Relaxed structures: I-42m Cu2ZnGeSe4(101) on Fm-3m Li2O(111)

2 cells of Cu2ZnGeSe4(101) on 8 of Li2O(111), with [010] along [1-21]; the film is strained by +3.7% and +0.5% in the plane and −1.6% along its normal. The learned potential PET-MAD placed the film on the substrate, for up to three pairs of terminations. DFT then relaxed up to 6 Å on each side of the interface, with the rest of the substrate held and the rest of the film rigid, and the same atoms of each slab alone.

The interface (20 Cu, 10 Ge, 112 Li, 56 O, 40 Se and 10 Zn atoms), relaxed in r2SCAN+rVV10:
248
Lattice="0 5.5906 0 -12.9109 0 0 0 0 56" pbc="T T F"
Li -12.909 1.861 6.698
Li -9.681 1.861 6.698
Li -6.454 1.861 6.698
Li -3.226 1.861 6.698
Li -11.295 4.657 6.698
Li -8.067 4.657 6.698
Li -4.84 4.657 6.698
Li -1.612 4.657 6.698
O -11.295 2.794 7.325
O -8.067 2.794 7.325
O -4.839 2.794 7.325
O -1.611 2.794 7.325
O -12.908 5.589 7.325
O -9.681 5.589 7.325
O -6.453 5.589 7.325
O -3.225 5.589 7.325
Li -11.293 0.932 7.984
Li -8.065 0.932 7.984
Li -4.837 0.932 7.984
Li -1.61 0.932 7.984
Li -12.907 3.727 7.984
Li -9.679 3.727 7.984
Li -6.451 3.727 7.984
Li -3.223 3.727 7.984
Li -11.297 2.793 9.296
Li -8.069 2.793 9.296
Li -4.841 2.793 9.296
Li -1.613 2.793 9.296
Li -9.683 5.588 9.296
Li -6.455 5.588 9.296
Li -3.227 5.588 9.296
Li 0 5.588 9.296
O -11.292 0.931 9.953
O -8.065 0.931 9.953
O -4.837 0.931 9.953
O -1.609 0.931 9.953
O -12.906 3.726 9.953
O -9.679 3.726 9.953
O -6.451 3.726 9.953
O -3.223 3.726 9.953
Li -9.682 1.862 10.6
Li -6.454 1.862 10.6
Li -3.227 1.862 10.6
Li 0.001 1.862 10.6
Li -11.296 4.657 10.6
Li -8.068 4.657 10.6
Li -4.84 4.657 10.6
Li -1.613 4.657 10.6
Li -11.297 0.932 11.905
Li -8.069 0.932 11.905
Li -4.842 0.932 11.905
Li -1.614 0.932 11.905
Li -9.683 3.727 11.905
Li -6.455 3.727 11.905
Li -3.228 3.727 11.905
Li 0 3.727 11.905
O -9.683 1.864 12.564
O -6.455 1.864 12.564
O -3.228 1.864 12.564
O 0 1.864 12.564
O -11.297 4.659 12.564
O -8.069 4.659 12.564
O -4.842 4.659 12.564
O -1.614 4.659 12.564
Li -9.683 0 13.223
Li -6.455 0 13.223
Li -3.228 0 13.223
Li 0 0 13.223
Li -11.297 2.795 13.223
Li -8.069 2.795 13.223
Li -4.842 2.795 13.223
Li -1.614 2.795 13.223
Li -9.683 1.864 14.54
Li -6.455 1.864 14.54
Li -3.228 1.864 14.54
Li 0 1.864 14.54
Li -11.297 4.659 14.54
Li -8.069 4.659 14.54
Li -4.842 4.659 14.54
Li -1.614 4.659 14.54
O -9.683 0 15.199
O -6.455 0 15.199
O -3.228 0 15.199
O 0 0 15.199
O -11.297 2.795 15.199
O -8.069 2.795 15.199
O -4.842 2.795 15.199
O -1.614 2.795 15.199
Li -11.297 0.932 15.858
Li -8.069 0.932 15.858
Li -4.842 0.932 15.858
Li -1.614 0.932 15.858
Li -9.683 3.727 15.858
Li -6.455 3.727 15.858
Li -3.228 3.727 15.858
Li 0 3.727 15.858
Li -9.683 0 17.176
Li -6.455 0 17.176
Li -3.228 0 17.176
Li 0 0 17.176
Li -11.297 2.795 17.176
Li -8.069 2.795 17.176
Li -4.842 2.795 17.176
Li -1.614 2.795 17.176
O -11.297 0.932 17.835
O -8.069 0.932 17.835
O -4.842 0.932 17.835
O -1.614 0.932 17.835
O -9.683 3.727 17.835
O -6.455 3.727 17.835
O -3.228 3.727 17.835
O 0 3.727 17.835
Li -9.683 1.864 18.494
Li -6.455 1.864 18.494
Li -3.228 1.864 18.494
Li 0 1.864 18.494
Li -11.297 4.659 18.494
Li -8.069 4.659 18.494
Li -4.842 4.659 18.494
Li -1.614 4.659 18.494
Li -11.292 0.932 19.811
Li -8.064 0.908 19.815
Li -4.849 0.929 19.812
Li -1.617 0.942 19.789
Li -9.696 3.736 19.809
Li -6.441 3.74 19.813
Li -3.232 3.728 19.803
Li -0.001 3.731 19.796
O -12.908 1.869 20.439
O -3.232 1.871 20.436
O -11.294 4.67 20.437
O -1.613 4.665 20.437
O -9.658 1.871 20.492
O -6.484 1.863 20.497
O -8.062 4.627 20.499
O -4.851 4.667 20.452
Li -8.067 2.78 21.046
Li -3.215 0.015 21.094
Li -0.021 0.018 21.093
Li -11.301 2.805 21.114
Li -4.851 2.787 21.124
Li -1.612 2.804 21.106
Li -9.662 5.585 21.142
Li -6.464 0.003 21.167
Li -12.908 1.875 22.419
Li -3.222 1.871 22.411
Li -11.343 4.701 22.376
Li -4.802 4.668 22.409
Li -1.616 4.677 22.414
Li -9.736 1.851 22.519
Li -8.058 4.605 22.536
Li -6.426 1.861 22.554
O -3.205 0.021 23.033
O -11.334 2.83 23.04
O -4.825 2.788 23.047
O -0.011 0.012 23.065
O -1.607 2.806 23.064
O -9.686 5.569 23.06
O -6.446 5.583 23.145
O -8.045 2.798 23.483
Li -1.604 0.953 23.712
Li -3.195 3.731 23.716
Li -0.027 3.745 23.707
Li -8.096 0.778 23.844
Li -11.359 0.927 23.815
Li -4.763 0.919 23.785
Li -9.941 3.836 23.811
Li -6.235 3.8 23.889
Cu -8.263 2.919 25.379
Se -10.178 1.499 26.024
Se -4.157 4.122 26.057
Cu -2.56 0.037 26.464
Zn -11.835 2.494 27.262
Se -7.858 4.194 27.324
Zn -5.708 5.319 27.332
Se -1.255 1.581 27.449
Cu -9.638 0.15 27.879
Cu -3.199 3 27.924
Se -5.136 1.613 28.681
Se -11.559 4.425 28.667
Ge -0.666 0.065 29.275
Ge -7.154 2.854 29.252
Se -9.057 1.483 29.814
Se -2.609 4.323 29.838
Cu -4.525 0.091 30.436
Cu -10.954 2.879 30.418
Se -12.814 1.462 31.078
Se -6.359 4.258 31.078
Zn -8.341 0.071 31.678
Zn -1.886 2.867 31.678
Se -3.869 1.474 32.295
Se -10.324 4.27 32.295
Cu -12.223 0.042 32.919
Cu -5.768 2.837 32.919
Se -7.683 1.514 33.569
Se -1.227 4.309 33.569
Ge -3.175 0.076 34.132
Ge -9.63 2.871 34.132
Se -11.589 1.525 34.696
Se -5.134 4.321 34.696
Cu -7.049 0.049 35.362
Cu -0.593 2.844 35.362
Se -2.48 1.462 35.975
Se -8.936 4.258 35.975
Zn -10.918 0.071 36.575
Zn -4.463 2.867 36.575
Se -6.446 1.474 37.192
Se -12.902 4.27 37.192
Cu -1.89 0.042 37.815
Cu -8.345 2.837 37.815
Se -10.26 1.514 38.466
Se -3.805 4.309 38.466
Ge -5.752 0.076 39.029
Ge -12.208 2.871 39.029
Se -1.255 1.525 39.592
Se -7.711 4.321 39.592
Cu -9.626 0.049 40.258
Cu -3.171 2.844 40.258
Se -5.058 1.462 40.872
Se -11.513 4.258 40.872
Zn -0.585 0.071 41.472
Zn -7.04 2.867 41.472
Se -9.023 1.474 42.089
Se -2.568 4.27 42.089
Cu -4.467 0.042 42.712
Cu -10.922 2.837 42.712
Se -12.837 1.514 43.362
Se -6.382 4.309 43.362
Ge -8.33 0.076 43.925
Ge -1.874 2.871 43.925
Se -3.784 1.499 44.512
Se -10.24 4.294 44.512
Cu -12.135 0.063 45.167
Cu -5.68 2.858 45.167
Se -7.551 1.426 45.758
Se -1.095 4.222 45.758
Zn -2.992 0.059 46.398
Zn -9.447 2.855 46.398
Se -11.513 1.557 46.974
Se -5.057 4.352 46.974
Cu -7.06 0.053 47.669
Cu -0.605 2.848 47.669
Ge -4.576 2.446 48.262
Ge -11.032 5.241 48.262
Se -2.458 1.443 48.375
Se -8.913 4.238 48.375
Se -6.334 1.632 49.374
Se -12.789 4.428 49.374

The strained slab of I-42m Cu2ZnGeSe4(101) alone (20 Cu, 10 Ge, 40 Se and 10 Zn atoms), relaxed in r2SCAN+rVV10:
80
Lattice="0 5.5906 0 -12.9109 0 0 0 0 38.4" pbc="T T F"
Se -10.539 1.301 7.38
Se -4.083 4.097 7.38
Cu -9.032 2.748 8.166
Cu -2.577 5.543 8.166
Zn -11.984 2.463 8.793
Zn -5.529 5.259 8.793
Se -1.386 1.586 9.174
Se -7.842 4.382 9.174
Cu -9.821 0.429 9.475
Cu -3.365 3.224 9.475
Se -5.153 1.609 10.248
Se -11.609 4.404 10.248
Ge -0.69 0.072 10.918
Ge -7.145 2.867 10.918
Se -9.079 1.524 11.479
Se -2.623 4.319 11.479
Cu -4.53 0.128 12.045
Cu -10.985 2.923 12.045
Se -12.797 1.46 12.722
Se -6.342 4.255 12.722
Zn -8.325 0.069 13.322
Zn -1.869 2.865 13.322
Se -3.852 1.472 13.939
Se -10.308 4.268 13.939
Cu -12.207 0.04 14.562
Cu -5.751 2.835 14.562
Se -7.666 1.512 15.213
Se -1.211 4.308 15.213
Ge -3.158 0.074 15.776
Ge -9.614 2.869 15.776
Se -11.573 1.523 16.339
Se -5.117 4.319 16.339
Cu -7.032 0.047 17.005
Cu -0.577 2.842 17.005
Se -2.464 1.46 17.619
Se -8.919 4.255 17.619
Zn -10.902 0.069 18.219
Zn -4.446 2.865 18.219
Se -6.43 1.472 18.836
Se -12.885 4.268 18.836
Cu -1.873 0.04 19.459
Cu -8.329 2.835 19.459
Se -10.244 1.512 20.11
Se -3.788 4.308 20.11
Ge -5.736 0.074 20.672
Ge -12.191 2.869 20.672
Se -1.239 1.523 21.236
Se -7.694 4.319 21.236
Cu -9.61 0.047 21.902
Cu -3.154 2.842 21.902
Se -5.041 1.46 22.516
Se -11.497 4.255 22.516
Zn -0.568 0.069 23.116
Zn -7.024 2.865 23.116
Se -9.007 1.472 23.733
Se -2.551 4.268 23.733
Cu -4.45 0.04 24.356
Cu -10.906 2.835 24.356
Se -12.821 1.512 25.006
Se -6.365 4.308 25.006
Ge -8.313 0.074 25.569
Ge -1.858 2.869 25.569
Se -3.768 1.497 26.155
Se -10.223 4.292 26.155
Cu -12.119 0.061 26.811
Cu -5.663 2.856 26.811
Se -7.534 1.424 27.401
Se -1.079 4.22 27.401
Zn -2.975 0.057 28.042
Zn -9.431 2.853 28.042
Se -11.496 1.555 28.618
Se -5.041 4.35 28.618
Cu -7.044 0.051 29.313
Cu -0.588 2.846 29.313
Ge -4.56 2.444 29.906
Ge -11.015 5.239 29.906
Se -2.441 1.441 30.019
Se -8.896 4.236 30.019
Se -6.317 1.63 31.018
Se -12.773 4.426 31.018

The interface (20 Cu, 10 Ge, 112 Li, 56 O, 40 Se and 10 Zn atoms), relaxed in r2SCAN+rVV10:
248
Lattice="0 5.5906 0 -12.9109 0 0 0 0 56" pbc="T T F"
Li -12.909 1.861 6.687
Li -9.681 1.861 6.687
Li -6.454 1.861 6.687
Li -3.226 1.861 6.687
Li -11.295 4.657 6.687
Li -8.067 4.657 6.687
Li -4.84 4.657 6.687
Li -1.612 4.657 6.687
O -11.295 2.794 7.314
O -8.067 2.794 7.314
O -4.839 2.794 7.314
O -1.611 2.794 7.314
O -12.908 5.589 7.314
O -9.681 5.589 7.314
O -6.453 5.589 7.314
O -3.225 5.589 7.314
Li -11.293 0.932 7.973
Li -8.065 0.932 7.973
Li -4.837 0.932 7.973
Li -1.61 0.932 7.973
Li -12.907 3.727 7.973
Li -9.679 3.727 7.973
Li -6.451 3.727 7.973
Li -3.223 3.727 7.973
Li -11.297 2.793 9.284
Li -8.069 2.793 9.284
Li -4.841 2.793 9.284
Li -1.613 2.793 9.284
Li -9.683 5.588 9.284
Li -6.455 5.588 9.284
Li -3.227 5.588 9.284
Li 0 5.588 9.284
O -11.292 0.931 9.942
O -8.065 0.931 9.942
O -4.837 0.931 9.942
O -1.609 0.931 9.942
O -12.906 3.726 9.942
O -9.679 3.726 9.942
O -6.451 3.726 9.942
O -3.223 3.726 9.942
Li -9.682 1.862 10.588
Li -6.454 1.862 10.588
Li -3.227 1.862 10.588
Li 0.001 1.862 10.588
Li -11.296 4.657 10.588
Li -8.068 4.657 10.588
Li -4.84 4.657 10.588
Li -1.613 4.657 10.588
Li -11.297 0.932 11.894
Li -8.069 0.932 11.894
Li -4.842 0.932 11.894
Li -1.614 0.932 11.894
Li -9.683 3.727 11.894
Li -6.455 3.727 11.894
Li -3.228 3.727 11.894
Li 0 3.727 11.894
O -9.683 1.864 12.553
O -6.455 1.864 12.553
O -3.228 1.864 12.553
O 0 1.864 12.553
O -11.297 4.659 12.553
O -8.069 4.659 12.553
O -4.842 4.659 12.553
O -1.614 4.659 12.553
Li -9.683 0 13.211
Li -6.455 0 13.211
Li -3.228 0 13.211
Li 0 0 13.211
Li -11.297 2.795 13.211
Li -8.069 2.795 13.211
Li -4.842 2.795 13.211
Li -1.614 2.795 13.211
Li -9.683 1.864 14.529
Li -6.455 1.864 14.529
Li -3.228 1.864 14.529
Li 0 1.864 14.529
Li -11.297 4.659 14.529
Li -8.069 4.659 14.529
Li -4.842 4.659 14.529
Li -1.614 4.659 14.529
O -9.683 0 15.188
O -6.455 0 15.188
O -3.228 0 15.188
O 0 0 15.188
O -11.297 2.795 15.188
O -8.069 2.795 15.188
O -4.842 2.795 15.188
O -1.614 2.795 15.188
Li -11.297 0.932 15.847
Li -8.069 0.932 15.847
Li -4.842 0.932 15.847
Li -1.614 0.932 15.847
Li -9.683 3.727 15.847
Li -6.455 3.727 15.847
Li -3.228 3.727 15.847
Li 0 3.727 15.847
Li -9.683 0 17.165
Li -6.455 0 17.165
Li -3.228 0 17.165
Li 0 0 17.165
Li -11.297 2.795 17.165
Li -8.069 2.795 17.165
Li -4.842 2.795 17.165
Li -1.614 2.795 17.165
O -11.297 0.932 17.823
O -8.069 0.932 17.823
O -4.842 0.932 17.823
O -1.614 0.932 17.823
O -9.683 3.727 17.823
O -6.455 3.727 17.823
O -3.228 3.727 17.823
O 0 3.727 17.823
Li -9.683 1.864 18.482
Li -6.455 1.864 18.482
Li -3.228 1.864 18.482
Li 0 1.864 18.482
Li -11.297 4.659 18.482
Li -8.069 4.659 18.482
Li -4.842 4.659 18.482
Li -1.614 4.659 18.482
Li -11.299 0.932 19.797
Li -8.067 0.937 19.794
Li -4.844 0.933 19.801
Li -1.616 0.92 19.799
Li -12.908 3.727 19.798
Li -9.683 3.725 19.797
Li -6.455 3.729 19.796
Li -3.235 3.727 19.797
O -9.687 1.867 20.447
O -8.07 4.662 20.448
O -4.845 4.662 20.449
O -6.454 1.865 20.451
O -3.222 1.862 20.461
O -0.008 1.862 20.463
O -1.614 4.644 20.461
O -11.301 4.657 20.45
Li -9.68 0.004 21.092
Li -6.465 0.002 21.111
Li -11.301 2.791 21.118
Li -8.064 2.8 21.113
Li -4.845 2.803 21.118
Li -1.619 2.78 21.087
Li -12.909 5.588 21.12
Li -3.234 5.58 21.118
Li -9.679 1.878 22.429
Li -6.444 1.868 22.436
Li -11.291 4.648 22.429
Li -1.607 4.645 22.436
Li -8.078 4.662 22.44
Li -4.863 4.675 22.436
Li -3.256 1.841 22.452
Li -12.904 1.855 22.462
O -9.691 0.014 23.041
O -6.463 0.004 23.097
O -11.3 2.789 23.101
O -8.069 2.803 23.079
O -4.847 2.801 23.082
O -1.603 2.779 23.12
O -3.236 5.574 23.077
O -0.004 5.58 23.089
Li -11.296 0.928 23.733
Li -8.053 0.973 23.74
Li -3.287 3.75 23.735
Li -1.635 0.842 23.755
Li -4.854 0.943 23.811
Li -9.689 3.712 23.785
Li -6.463 3.721 23.755
Li -12.858 3.752 23.811
Se -2.139 2.475 25.803
Se -8.712 5.075 25.906
Se -6.037 2.058 26.708
Se -12.56 4.875 26.744
Ge -10.398 0.186 27.27
Cu -1.476 0.699 27.3
Ge -3.866 2.965 27.251
Cu -7.843 3.412 27.375
Se -10.007 2.356 28.089
Se -3.566 5.162 28.087
Zn -5.718 0.66 28.695
Zn -12.171 3.458 28.707
Se -1.129 2.011 29.325
Se -7.587 4.802 29.331
Cu -9.541 0.672 29.755
Cu -3.071 3.479 29.756
Se -4.927 2.091 30.588
Se -11.385 4.881 30.6
Ge -0.401 0.622 31.147
Ge -6.856 3.418 31.147
Se -8.815 2.072 31.711
Se -2.359 4.867 31.711
Cu -4.274 0.596 32.377
Cu -10.73 3.391 32.377
Se -12.617 2.009 32.99
Se -6.162 4.804 32.99
Zn -8.144 0.618 33.59
Zn -1.689 3.413 33.59
Se -3.672 2.021 34.207
Se -10.127 4.816 34.207
Cu -12.026 0.589 34.831
Cu -5.571 3.384 34.831
Se -7.486 2.061 35.481
Se -1.03 4.856 35.481
Ge -2.978 0.622 36.044
Ge -9.433 3.418 36.044
Se -11.392 2.072 36.608
Se -4.936 4.867 36.608
Cu -6.852 0.596 37.274
Cu -0.396 3.391 37.274
Se -2.283 2.009 37.887
Se -8.739 4.804 37.887
Zn -10.721 0.618 38.487
Zn -4.266 3.413 38.487
Se -6.249 2.021 39.104
Se -12.705 4.816 39.104
Cu -1.692 0.589 39.727
Cu -8.148 3.384 39.727
Se -10.063 2.061 40.378
Se -3.608 4.856 40.378
Ge -5.555 0.622 40.941
Ge -12.011 3.418 40.941
Se -1.058 2.072 41.504
Se -7.514 4.867 41.504
Cu -9.429 0.596 42.17
Cu -2.974 3.391 42.17
Se -4.861 2.009 42.784
Se -11.316 4.804 42.784
Zn -0.388 0.618 43.384
Zn -6.843 3.413 43.384
Se -8.826 2.021 44.001
Se -2.371 4.816 44.001
Cu -4.182 0.676 44.699
Cu -10.637 3.471 44.699
Se -12.554 2.078 45.223
Se -6.099 4.874 45.223
Ge -8.023 0.622 45.794
Ge -1.568 3.417 45.794
Se -3.548 2.168 46.478
Se -10.004 4.963 46.478
Cu -11.813 0.988 47.24
Cu -5.357 3.783 47.24
Se -7.324 2.139 47.522
Se -0.868 4.934 47.522
Zn -3.174 0.207 47.917
Zn -9.63 3.002 47.917
Cu -6.156 0.49 48.542
Cu -12.611 3.285 48.542
Se -11.085 1.866 49.338
Se -4.629 4.662 49.338

The strained slab of I-42m Cu2ZnGeSe4(101) alone (20 Cu, 10 Ge, 40 Se and 10 Zn atoms), relaxed in r2SCAN+rVV10:
80
Lattice="0 5.5906 0 -12.9109 0 0 0 0 38.4" pbc="T T F"
Se -2.375 2.172 7.437
Se -8.829 4.968 7.436
Se -6.275 1.963 8.372
Se -12.729 4.757 8.372
Ge -10.608 0.188 8.522
Ge -4.153 2.983 8.524
Cu -1.658 0.542 9.078
Cu -8.116 3.337 9.078
Se -10.137 2.112 9.79
Se -3.681 4.909 9.79
Zn -5.765 0.595 10.37
Zn -12.221 3.39 10.37
Se -1.201 1.948 10.994
Se -7.657 4.743 10.994
Cu -9.535 0.595 11.565
Cu -3.08 3.39 11.564
Se -4.973 2.027 12.252
Se -11.428 4.822 12.252
Ge -0.43 0.592 12.827
Ge -6.886 3.387 12.827
Se -8.844 2.041 13.39
Se -2.389 4.836 13.39
Cu -4.304 0.565 14.057
Cu -10.76 3.36 14.057
Se -12.647 1.978 14.67
Se -6.191 4.774 14.67
Zn -8.174 0.587 15.27
Zn -1.718 3.382 15.27
Se -3.701 1.99 15.887
Se -10.157 4.786 15.887
Cu -12.056 0.558 16.51
Cu -5.6 3.353 16.51
Se -7.515 2.03 17.161
Se -1.06 4.825 17.161
Ge -3.008 0.592 17.724
Ge -9.463 3.387 17.724
Se -11.421 2.041 18.287
Se -4.966 4.836 18.287
Cu -6.881 0.565 18.953
Cu -0.426 3.36 18.953
Se -2.313 1.978 19.567
Se -8.768 4.774 19.567
Zn -10.751 0.587 20.167
Zn -4.295 3.382 20.167
Se -6.279 1.99 20.784
Se -12.734 4.786 20.784
Cu -1.722 0.558 21.407
Cu -8.178 3.353 21.407
Se -10.092 2.03 22.057
Se -3.637 4.825 22.057
Ge -5.585 0.592 22.62
Ge -12.04 3.387 22.62
Se -1.088 2.041 23.184
Se -7.543 4.836 23.184
Cu -9.459 0.565 23.85
Cu -3.003 3.36 23.85
Se -4.89 1.978 24.463
Se -11.346 4.774 24.463
Zn -0.417 0.587 25.063
Zn -6.873 3.382 25.063
Se -8.856 1.99 25.68
Se -2.4 4.786 25.68
Cu -4.211 0.645 26.379
Cu -10.666 3.441 26.379
Se -12.584 2.048 26.902
Se -6.129 4.843 26.902
Ge -8.053 0.591 27.474
Ge -1.597 3.386 27.474
Se -3.578 2.137 28.157
Se -10.033 4.933 28.157
Cu -11.842 0.957 28.919
Cu -5.387 3.752 28.919
Se -7.353 2.108 29.202
Se -0.898 4.904 29.202
Zn -3.204 0.176 29.597
Zn -9.659 2.972 29.597
Cu -6.185 0.46 30.221
Cu -12.64 3.255 30.221
Se -11.114 1.835 31.017
Se -4.659 4.631 31.017
